Relaxed structures: Cs2Pb2Cl5Br

In Cs2Pb2Cl5Br, a fraction x of the Cl atoms was replaced by I. Every composition used one cell of 10 atoms with 5 of these sites, and the atoms and the lattice relaxed.

Cs2Pb2Cl5Br (Amm2), relaxed in PBEsol (our DFT code):
{"group": "Amm2", "cell": {"a": 5.681, "b": 11.305, "c": 11.02}, "sites": [["Br", "2b", 0.5, 0, 0.2779], ["Cl", "2b", 0.5, 0, 0.6597], ["Cl", "4d", 0, 0.2443, 0.7194], ["Cl", "4e", 0.5, 0.1884, 0.9773], ["Cs", "2a", 0, 0, 0.0105], ["Cs", "2a", 0, 0, 0.4848], ["Pb", "4e", 0.5, 0.2414, 0.7262]]}

Cs2Pb2Cl5Br (Amm2), relaxed in AM05 (VASP):
{"group": "Amm2", "cell": {"a": 5.719, "b": 11.476, "c": 11.183}, "sites": [["Br", "2b", 0.5, 0, 0.2742], ["Cl", "2b", 0.5, 0, 0.6703], ["Cl", "4d", 0, 0.2429, 0.7197], ["Cl", "4e", 0.5, 0.1958, 0.9763], ["Cs", "2a", 0, 0, 0.002], ["Cs", "2a", 0, 0, 0.4874], ["Pb", "4e", 0.5, 0.2424, 0.7263]]}

Cs2Pb2Cl5Br (Amm2), relaxed in BEEF-vdW (VASP):
{"group": "Amm2", "cell": {"a": 5.845, "b": 11.685, "c": 11.373}, "sites": [["Br", "2b", 0.5, 0, 0.2762], ["Cl", "2b", 0.5, 0, 0.6738], ["Cl", "4d", 0, 0.2399, 0.7265], ["Cl", "4e", 0.5, 0.1961, 0.9765], ["Cs", "2a", 0, 0, 0.4849], ["Cs", "2a", 0, 0, 0.9839], ["Pb", "4e", 0.5, 0.2432, 0.7268]]}

Cs2Pb2Cl5Br (Amm2), relaxed in r2SCAN+SOC (our DFT code):
{"group": "Amm2", "cell": {"a": 5.735, "b": 11.429, "c": 11.142}, "sites": [["Br", "2b", 0.5, 0, 0.2752], ["Cl", "2b", 0.5, 0, 0.6679], ["Cl", "4d", 0, 0.2414, 0.7242], ["Cl", "4e", 0.5, 0.1934, 0.9763], ["Cs", "2a", 0, 0, 0.485], ["Cs", "2a", 0, 0, 0.9958], ["Pb", "4e", 0.5, 0.2424, 0.7268]]}

Cs2Pb2I2Cl3Br (Amm2), relaxed in PBEsol (our DFT code):
{"group": "Amm2", "cell": {"a": 6.297, "b": 11.233, "c": 10.927}, "sites": [["Br", "2b", 0.5, 0, 0.2932], ["Cl", "2b", 0.5, 0, 0.65], ["Cl", "4e", 0.5, 0.1773, 0.9767], ["Cs", "2a", 0, 0, 0.4785], ["Cs", "2a", 0, 0, 0.9896], ["I", "4d", 0, 0.2436, 0.7319], ["Pb", "4e", 0.5, 0.2425, 0.725]]}

Cs2Pb2I2Cl3Br (Amm2), relaxed in BEEF-vdW (VASP):
{"group": "Amm2", "cell": {"a": 6.521, "b": 11.624, "c": 11.302}, "sites": [["Br", "2b", 0.5, 0, 0.2906], ["Cl", "2b", 0.5, 0, 0.6574], ["Cl", "4e", 0.5, 0.1821, 0.9755], ["Cs", "2a", 0, 0, 0.478], ["Cs", "2a", 0, 0, 0.9877], ["I", "4d", 0, 0.2437, 0.7304], ["Pb", "4e", 0.5, 0.2423, 0.7264]]}

Cs2Pb2I2Cl3Br (Amm2), relaxed in r2SCAN+SOC (our DFT code):
{"group": "Amm2", "cell": {"a": 6.358, "b": 11.396, "c": 11.091}, "sites": [["Br", "2b", 0.5, 0, 0.289], ["Cl", "2b", 0.5, 0, 0.6534], ["Cl", "4e", 0.5, 0.181, 0.9761], ["Cs", "2a", 0, 0, 0.4778], ["Cs", "2a", 0, 0, 0.9909], ["I", "4d", 0, 0.2422, 0.7319], ["Pb", "4e", 0.5, 0.242, 0.7257]]}

Cs2Pb2I3Cl2Br (Amm2), unstable to distortion according to a learned potential, relaxed in PBEsol (our DFT code):
{"group": "Amm2", "cell": {"a": 6.312, "b": 11.924, "c": 10.89}, "sites": [["Br", "2b", 0.5, 0, 0.2999], ["Cl", "4e", 0.5, 0.1801, 0.9808], ["Cs", "2a", 0, 0, 0.472], ["Cs", "2a", 0, 0, 0.964], ["I", "2b", 0.5, 0, 0.6728], ["I", "4d", 0, 0.2432, 0.2237], ["Pb", "4e", 0.5, 0.2404, 0.2304]]}

Cs2Pb2I3Cl2Br (Amm2), unstable to distortion according to a learned potential, relaxed in AM05 (VASP):
{"group": "Amm2", "cell": {"a": 6.375, "b": 12.107, "c": 11.099}, "sites": [["Br", "2b", 0.5, 0, 0.2919], ["Cl", "4e", 0.5, 0.189, 0.982], ["Cs", "2a", 0, 0, 0.472], ["Cs", "2a", 0, 0, 0.9658], ["I", "2b", 0.5, 0, 0.6777], ["I", "4d", 0, 0.2431, 0.2255], ["Pb", "4e", 0.5, 0.2403, 0.2281]]}

Cs2Pb2I3Cl2Br (Amm2), unstable to distortion according to a learned potential, relaxed in BEEF-vdW (VASP):
{"group": "Amm2", "cell": {"a": 6.539, "b": 12.343, "c": 11.282}, "sites": [["Br", "2b", 0.5, 0, 0.2921], ["Cl", "4e", 0.5, 0.1848, 0.9826], ["Cs", "2a", 0, 0, 0.4721], ["Cs", "2a", 0, 0, 0.9688], ["I", "2b", 0.5, 0, 0.6737], ["I", "4d", 0, 0.2437, 0.2258], ["Pb", "4e", 0.5, 0.2404, 0.2275]]}

Cs2Pb2I3Cl2Br (Amm2), unstable to distortion according to a learned potential, relaxed in r2SCAN+SOC (our DFT code):
{"group": "Amm2", "cell": {"a": 6.385, "b": 12.097, "c": 11.081}, "sites": [["Br", "2b", 0.5, 0, 0.2946], ["Cl", "4e", 0.5, 0.1831, 0.9836], ["Cs", "2a", 0, 0, 0.4719], ["Cs", "2a", 0, 0, 0.9662], ["I", "2b", 0.5, 0, 0.6756], ["I", "4d", 0, 0.2427, 0.2249], ["Pb", "4e", 0.5, 0.2396, 0.2266]]}

Cs2Pb2I4ClBr (Amm2), unstable to distortion according to a learned potential, relaxed in PBEsol (our DFT code):
{"group": "Amm2", "cell": {"a": 6.299, "b": 11.132, "c": 12.319}, "sites": [["Br", "2b", 0.5, 0, 0.2771], ["Cl", "2b", 0.5, 0, 0.6402], ["Cs", "2a", 0, 0, 0.0188], ["Cs", "2a", 0, 0, 0.476], ["I", "4d", 0, 0.2342, 0.7335], ["I", "4e", 0.5, 0.1914, 0.9769], ["Pb", "4e", 0.5, 0.2375, 0.7228]]}

Cs2Pb2I4ClBr (Amm2), unstable to distortion according to a learned potential, relaxed in BEEF-vdW (VASP):
{"group": "Amm2", "cell": {"a": 6.527, "b": 11.541, "c": 12.744}, "sites": [["Br", "2b", 0.5, 0, 0.277], ["Cl", "2b", 0.5, 0, 0.6506], ["Cs", "2a", 0, 0, 0.0098], ["Cs", "2a", 0, 0, 0.4754], ["I", "4d", 0, 0.2346, 0.7331], ["I", "4e", 0.5, 0.1951, 0.9768], ["Pb", "4e", 0.5, 0.2388, 0.7229]]}

Cs2Pb2I4ClBr (Amm2), unstable to distortion according to a learned potential, relaxed in r2SCAN+SOC (our DFT code):
{"group": "Amm2", "cell": {"a": 6.376, "b": 11.327, "c": 12.51}, "sites": [["Br", "2b", 0.5, 0, 0.2736], ["Cl", "2b", 0.5, 0, 0.6469], ["Cs", "2a", 0, 0, 0.0161], ["Cs", "2a", 0, 0, 0.476], ["I", "4d", 0, 0.2331, 0.7333], ["I", "4e", 0.5, 0.1961, 0.9773], ["Pb", "4e", 0.5, 0.2382, 0.7224]]}

Cs2Pb2I5Br (Amm2), relaxed in PBEsol (our DFT code):
{"group": "Amm2", "cell": {"a": 6.315, "b": 11.762, "c": 12.232}, "sites": [["Br", "2b", 0.5, 0, 0.3184], ["Cs", "2a", 0, 0, 0.4751], ["Cs", "2a", 0, 0, 0.9301], ["I", "2b", 0.5, 0, 0.6742], ["I", "4d", 0, 0.2361, 0.2271], ["I", "4e", 0.5, 0.1839, 0.9799], ["Pb", "4e", 0.5, 0.2361, 0.2334]]}

Cs2Pb2I5Br (Amm2), relaxed in AM05 (VASP):
{"group": "Amm2", "cell": {"a": 6.372, "b": 12.001, "c": 12.428}, "sites": [["Br", "2b", 0.5, 0, 0.3052], ["Cs", "2a", 0, 0, 0.471], ["Cs", "2a", 0, 0, 0.9368], ["I", "2b", 0.5, 0, 0.6781], ["I", "4d", 0, 0.2386, 0.23], ["I", "4e", 0.5, 0.1902, 0.9808], ["Pb", "4e", 0.5, 0.238, 0.2329]]}

Cs2Pb2I5Br (Amm2), relaxed in BEEF-vdW (VASP):
{"group": "Amm2", "cell": {"a": 6.549, "b": 12.207, "c": 12.657}, "sites": [["Br", "2b", 0.5, 0, 0.3062], ["Cs", "2a", 0, 0, 0.4742], ["Cs", "2a", 0, 0, 0.9472], ["I", "2b", 0.5, 0, 0.6737], ["I", "4d", 0, 0.2359, 0.2261], ["I", "4e", 0.5, 0.1883, 0.9806], ["Pb", "4e", 0.5, 0.2378, 0.2319]]}

Cs2Pb2I5Br (Amm2), relaxed in r2SCAN+SOC (our DFT code):
{"group": "Amm2", "cell": {"a": 6.403, "b": 11.973, "c": 12.429}, "sites": [["Br", "2b", 0.5, 0, 0.3103], ["Cs", "2a", 0, 0, 0.4737], ["Cs", "2a", 0, 0, 0.9373], ["I", "2b", 0.5, 0, 0.676], ["I", "4d", 0, 0.235, 0.2272], ["I", "4e", 0.5, 0.1883, 0.9805], ["Pb", "4e", 0.5, 0.237, 0.2328]]}
